Relaxed structures from a DFT study of gaseous Nb(NtBu)Cl3; name: (tert-butylimido)trichloroniobium

They can include metastable forms and fragments. An ion may have rearranged or come apart. Learned potentials proposed many of the starting structures.

The neutral form of Nb(NtBu)Cl3 (4 C, 3 Cl, 9 H, 1 N and 1 Nb atoms, singlet), relaxed in ωB97X-D3(BJ):
18
pbc="F F F"
Nb 0.376 -2.548 0.594
C 1.147 1.276 0.385
C -0.076 0.497 -0.114
C -1.354 0.965 0.59
C -0.214 0.604 -1.638
N 0.126 -0.901 0.215
H 1.033 2.347 0.155
H 1.26 1.162 1.474
H 2.064 0.909 -0.1
H -2.22 0.375 0.254
H -1.544 2.026 0.364
H -1.259 0.852 1.681
H 0.693 0.23 -2.136
H -1.073 0.013 -1.991
H -0.367 1.655 -1.931
Cl 0.41 -3.655 -1.411
Cl -1.389 -3.168 1.918
Cl 2.386 -2.639 1.691

The cation of Nb(NtBu)Cl3 (4 C, 3 Cl, 9 H, 1 N and 1 Nb atoms, charge +1, doublet), relaxed in ωB97X-D3(BJ):
18
pbc="F F F"
Nb -0.618 -2.54 -0.65
C 0.103 1.418 -1.157
C 0.011 0.527 0.09
C 1.465 0.299 0.692
C -0.917 1.082 1.18
N -0.337 -0.782 -0.25
H 0.777 0.981 -1.908
H 0.487 2.407 -0.868
H -0.894 1.549 -1.601
H 1.427 -0.354 1.575
H 2.145 -0.112 -0.066
H 1.806 1.302 0.988
H -0.551 2.068 1.499
H -1.936 1.201 0.783
H -0.947 0.415 2.053
Cl -0.18 -3.688 1.204
Cl 0.872 -3.091 -2.211
Cl -2.713 -2.68 -1.353

The anion of Nb(NtBu)Cl3 (4 C, 3 Cl, 9 H, 1 N and 1 Nb atoms, charge -1, doublet), relaxed in ωB97X-D3(BJ):
18
pbc="F F F"
Nb 0.287 -2.545 0.629
C 1.09 1.238 0.495
C -0.153 0.514 -0.046
C -1.43 1.173 0.501
C -0.158 0.549 -1.583
N -0.106 -0.858 0.384
H 1.111 2.292 0.168
H 1.096 1.207 1.596
H 2.001 0.732 0.14
H -2.32 0.644 0.125
H -1.493 2.232 0.197
H -1.441 1.119 1.601
H 0.75 0.063 -1.973
H -1.025 -0.007 -1.971
H -0.2 1.587 -1.958
Cl 0.296 -3.606 -1.532
Cl -0.981 -3.678 2.32
Cl 2.675 -2.656 0.905
